Relaxed point defects in PbGe4O9 (P321)

Each is one defect in a periodic cell, named by the atoms that it adds and removes. Nearby atoms may have rearranged, and its site needn't be the most stable one. Unless it was free, the lattice is the bulk crystal's, which may come from another functional.

One O vacancy (Ge36O80Pb9), relaxed in r2SCAN:
125
Lattice="-11.4267 0 0 5.7134 -9.8958 0 -17.1401 9.8958 14.2957" pbc="T T T"
Pb 3.697 -6.86 0.002
Ge -5.781 -3.206 0.516
O 1.334 -6.031 0.588
O -1.302 -5.904 0.582
O -0.152 -8.311 0.686
O -5.96 -8.403 1.135
O -1.223 -0.959 1.136
O -10.071 -0.653 1.109
O 2.652 -8.807 1.421
O -3.34 -7.755 1.424
O 0.562 -3.297 1.41
O -7.182 -2.398 1.474
O -5.875 -4.683 1.644
O -4.477 -2.423 1.559
Ge 1.054 -4.935 1.916
Ge -2.134 -6.57 1.969
Ge -4.773 1.178 2.006
O -2.986 -5.052 2.303
Ge -4.79 -8.064 2.411
Ge -10.504 -1.832 2.354
Ge -2.008 0 2.383
O -8.699 -4.844 2.462
Ge -4.659 -4.961 2.849
Ge -7.847 -3.326 2.796
Ge -4.773 -1.178 2.759
O -0.161 -5.212 3.121
O 1.236 -7.473 3.206
O -1.468 -7.498 3.291
O -9.053 -2.141 3.342
O -3.062 -1.089 3.345
O -5.152 -6.599 3.356
O -11.674 -1.493 3.63
O -12.649 0.959 3.629
O -10.071 0.653 3.656
O -5.865 -1.585 4.079
Ge -0.067 -6.69 4.249
O -7.015 -3.992 4.184
O -4.38 -3.865 4.177
Pb -13.443 -3.036 4.764
Ge -11.489 0.043 4.771
Pb -7.932 0.084 4.806
Pb -7.636 -6.324 4.882
Ge -5.729 -3.105 5.208
O -10.098 -5.966 5.291
O -1.227 -5.743 5.365
O -5.902 1.734 5.403
O -12.705 -0.895 5.899
O -10.071 -0.599 5.896
O -11.652 1.528 5.919
O -10.858 -3.215 6.117
O -14.584 1.053 6.223
O -8.973 2.116 6.186
O -5.834 -4.673 6.305
O -4.36 -2.399 6.257
O -7 -2.339 6.336
Ge -10.379 -4.855 6.622
Ge -16.217 1.511 6.724
Ge -7.815 3.39 6.653
O -8.621 -4.784 6.92
O -8.727 4.838 7.044
Ge -10.403 -1.823 7.124
Ge -13.512 0.019 7.176
Ge -10.441 1.782 7.16
O -16.996 0.093 7.419
Ge -7.745 -3.381 7.54
Ge -10.396 4.886 7.574
Ge -16.172 -1.449 7.672
O -15.816 2.72 7.912
O -18.482 2.579 7.991
O -17.167 4.948 8.01
O -8.974 -2.219 8.092
O -10.905 3.254 8.064
O -14.497 -1.104 8.166
O -11.604 -1.521 8.383
O -10.029 0.631 8.413
O -12.658 0.921 8.425
O -12.688 5.695 8.885
O -21.501 5.969 8.899
O -17.262 -1.822 8.988
Ge -17.16 3.379 9.026
Pb -13.191 -3.177 9.462
Pb -18.866 0 9.53
Ge -11.392 0 9.53
Pb -13.191 3.177 9.599
Ge -22.874 6.516 10.035
O -17.262 1.822 10.073
O -15.788 3.927 10.162
O -18.402 4.201 10.175
O -12.658 -0.921 10.636
O -10.029 -0.631 10.648
O -11.604 1.521 10.678
O -14.497 1.104 10.894
O -20.401 2.219 10.969
O -16.618 6.642 10.997
O -22.88 4.948 11.051
O -21.53 7.176 11.149
O -24.196 7.317 11.07
Ge -16.172 1.449 11.389
Ge -19.172 3.381 11.521
Ge -16.11 5.01 11.487
O -16.996 -0.093 11.642
Ge -13.512 -0.019 11.885
Ge -21.83 1.823 11.936
Ge -16.155 8.114 11.901
O -14.44 5.058 12.017
O -20.048 4.784 12.141
Ge -21.93 8.385 12.337
Ge -21.806 4.855 12.439
Ge -24.955 6.506 12.408
O -18.426 2.339 12.724
O -15.787 2.399 12.804
O -17.261 4.673 12.756
O -20.297 8.842 12.838
O -22.284 3.215 12.944
O -26.113 7.78 12.875
O -17.365 8.368 13.142
O -21.498 0.599 13.165
O -12.705 0.895 13.162
O -24.081 5.743 13.696
O -23.042 8.162 13.658
O -21.525 5.966 13.77
Ge -17.156 3.105 13.853
Pb -19.063 6.324 14.179
Pb -25.072 9.812 14.255
Ge -17.202 9.852 14.29
